Relaxed structures from a DFT study of the 180° domain wall on (11-20) in wurtzite Al0.917Y0.083N

They can include metastable forms and reference structures, such as a clean host or a free molecule. Learned potentials proposed many of the starting structures, and made any amorphous part.

The alloy with the wall at one place (Al110N120Y10), relaxed in r2SCAN+rVV10:
240
Lattice="10.071 0 0 0 10.95 0 -0.0303 2.8051 23.7823" pbc="T T T"
N 0.47 10.148 0.605
Al 9.894 8.446 0.729
N 2.855 3.044 0.797
Al 4.753 3.021 0.843
Al 9.823 3.082 0.798
N 0.329 4.827 0.757
Al 2.256 4.818 0.828
N 2.929 8.482 0.791
Al 4.795 8.496 0.827
Al 2.339 10.266 0.759
N 5.316 10.284 0.84
N 7.892 2.954 0.864
Al 7.271 4.719 0.883
N 5.355 4.776 0.914
Al 7.226 10.318 0.913
N 7.997 8.642 1.095
N 0.478 7.421 2.117
Y 9.843 0.344 2.317
Al 9.825 5.716 2.302
Al 2.317 7.527 2.304
N 5.34 7.547 2.339
N 2.803 0.3 2.361
Al 4.742 0.283 2.387
N 5.301 2.1 2.385
Al 7.2 2.126 2.408
Al 2.296 2.18 2.377
N 0.438 2.403 2.386
N 2.873 5.72 2.385
Al 4.762 5.729 2.381
N 7.899 5.774 2.364
Al 7.238 7.589 2.441
N 7.623 0.32 2.457
Al 4.755 3.041 3.93
N 7.896 3.05 3.931
N 5.383 4.813 3.889
Al 7.293 4.857 3.944
Al 4.741 8.441 3.913
Y 9.87 8.426 3.948
N 2.855 3.046 3.981
Al 9.821 3.116 3.974
N 0.33 4.928 3.975
Al 2.242 4.858 3.967
N 2.778 8.454 3.966
N 7.66 8.52 4.011
N 5.231 10.301 4.004
Al 7.154 10.328 4.012
Al 2.342 10.351 4.019
N 0.497 10.451 4.167
N 5.377 2.137 5.449
Al 4.767 5.675 5.434
N 5.368 7.428 5.358
Al 2.247 2.139 5.545
Al 7.289 2.128 5.478
N 0.337 2.174 5.546
N 7.91 5.765 5.505
Al 7.244 7.544 5.531
Al 4.76 11.336 5.538
N 7.9 11.272 5.506
N 2.844 5.731 5.561
Al 9.798 5.719 5.599
Al 2.225 7.539 5.613
N 2.867 11.275 5.605
Al 9.81 11.313 5.599
N 0.357 7.45 5.798
N 5.467 4.724 6.866
Al 4.78 3.001 7.02
N 7.899 3 7.029
Al 7.334 4.814 7.037
N 2.856 3.047 7.122
Al 9.794 3.006 7.128
Al 2.172 4.838 7.124
N 7.802 8.549 7.098
Y 4.826 8.621 7.107
Al 2.168 10.373 7.148
Al 7.347 10.442 7.12
N 5.486 10.686 7.123
N 0.267 4.803 7.161
N 2.622 8.537 7.17
Al 9.78 8.517 7.194
N 0.255 10.369 7.176
Al 7.282 2.176 8.598
N 0.371 2.108 8.684
Al 2.263 2.128 8.693
N 5.349 2.232 8.672
Y 4.827 5.657 8.73
N 2.606 5.78 8.71
N 7.813 5.783 8.653
Al 9.777 5.767 8.719
Al 2.117 7.606 8.736
Al 7.351 7.623 8.714
N 2.86 11.262 8.712
N 7.887 11.299 8.74
Al 4.788 11.357 8.718
N 0.218 7.603 8.771
Al 9.796 11.271 8.75
N 5.504 7.674 8.902
N 8.028 3.198 9.963
Al 9.868 3.08 10.203
N 5.344 10.329 10.24
Al 7.275 10.273 10.246
Al 4.701 2.989 10.291
N 2.77 3.055 10.3
N 0.291 4.896 10.325
Al 2.172 4.882 10.318
Al 7.347 4.892 10.291
N 2.828 8.502 10.289
Al 4.752 8.542 10.329
N 7.91 8.498 10.257
Al 9.792 8.523 10.328
N 0.353 10.326 10.273
Al 2.246 10.327 10.269
N 5.468 4.688 10.594
N 5.241 1.929 11.665
Y 7.432 2.128 11.74
Al 7.272 7.618 11.806
N 7.979 11.015 11.811
Al 4.688 11.165 11.808
N 0.191 2.131 11.87
Al 2.173 2.11 11.898
N 2.836 5.776 11.883
Al 4.762 5.835 11.929
N 7.907 5.805 11.886
Al 9.801 5.804 11.901
N 0.357 7.602 11.876
Al 2.253 7.603 11.886
N 5.354 7.641 11.87
N 2.773 11.228 11.868
Al 9.837 11.179 11.86
N 7.915 8.581 13.243
Al 2.213 4.845 13.448
N 2.859 8.528 13.439
Al 4.775 8.544 13.421
Al 9.821 8.539 13.395
N 0.32 10.321 13.43
Al 2.227 10.308 13.437
N 5.357 10.335 13.372
Al 7.29 10.306 13.366
N 2.645 3.01 13.505
Y 4.909 3.04 13.485
Al 9.792 3.093 13.508
N 0.289 4.884 13.46
Al 7.291 4.942 13.482
N 5.388 5.125 13.475
N 7.806 3.155 13.64
N 9.862 2.108 15.137
Al 0.42 5.831 15.116
N 2.36 5.797 15.099
Al 2.935 7.591 15.097
N 4.959 7.612 15.07
N 10.012 7.633 15.058
Al 5.403 11.177 15.069
N 7.36 11.23 15.095
Al 0.38 11.271 15.076
N 2.275 11.262 15.078
Al 2.846 2.075 15.182
Al 7.943 2.112 15.199
N 7.317 5.608 15.208
Al 5.422 5.807 15.16
Y 7.758 7.679 15.191
N 4.778 1.956 15.4
N 4.678 10.185 16.435
N 4.806 4.867 16.647
Al 0.445 8.526 16.632
N 2.312 8.506 16.644
Al 2.845 10.324 16.598
N 9.917 10.334 16.636
N 7.342 3.03 16.75
Al 0.4 3.08 16.655
N 2.277 3.085 16.661
Al 5.419 3.104 16.74
Al 7.964 4.831 16.724
Al 2.904 4.875 16.663
N 9.87 4.888 16.664
Al 5.327 8.503 16.68
Al 8.022 10.407 16.709
N 7.189 8.744 17.041
N 4.692 7.468 18.066
Y 5.403 11.366 18.143
N 9.939 2.201 18.245
Al 0.394 5.786 18.245
N 2.287 5.758 18.245
Al 5.409 5.761 18.22
Al 2.84 7.573 18.212
N 9.919 7.62 18.215
Al 0.412 11.309 18.212
N 2.356 11.311 18.196
N 7.64 11.353 18.242
Al 2.86 2.239 18.263
Al 8.04 2.208 18.301
N 4.722 2.47 18.335
N 7.352 5.848 18.262
Al 8.018 7.667 18.346
Al 0.406 3.103 19.817
N 2.296 3.103 19.849
N 7.355 3.148 19.812
Al 2.914 4.908 19.834
Al 7.953 4.926 19.826
N 9.863 4.911 19.825
Al 0.4 8.527 19.827
N 2.347 8.512 19.825
Al 2.802 10.395 19.833
Al 8.106 10.42 19.791
N 10.015 10.39 19.814
Al 5.432 3.184 19.875
N 4.838 4.981 19.873
Y 5.416 8.477 19.871
N 7.657 8.574 19.95
N 4.643 10.48 19.957
N 7.256 11.452 21.118
Al 0.413 5.771 21.42
N 2.295 5.778 21.411
N 7.369 5.765 21.415
N 9.959 7.587 21.426
Al 0.431 11.32 21.407
N 2.326 11.336 21.43
Al 5.379 11.394 21.352
Al 2.931 13.145 21.389
N 9.859 13.122 21.352
N 4.825 13.183 21.422
Al 7.946 13.172 21.357
Al 5.448 5.764 21.497
Al 8.062 7.54 21.468
Al 2.851 7.586 21.455
N 4.699 7.457 21.652
Al 0.457 3.069 22.873
N 2.379 3.118 22.922
Al 2.939 4.885 22.946
Al 0.433 8.597 22.931
N 9.905 10.345 22.876
Al 2.959 10.362 22.924
N 7.355 3.041 22.984
Al 5.421 3.084 22.982
N 4.868 4.846 23.014
Al 7.948 4.831 22.977
N 9.877 4.843 22.973
N 7.278 8.248 22.973
Al 5.369 8.432 23.042
N 2.354 8.596 22.971
N 5.002 10.346 22.956
Y 7.648 10.367 22.972
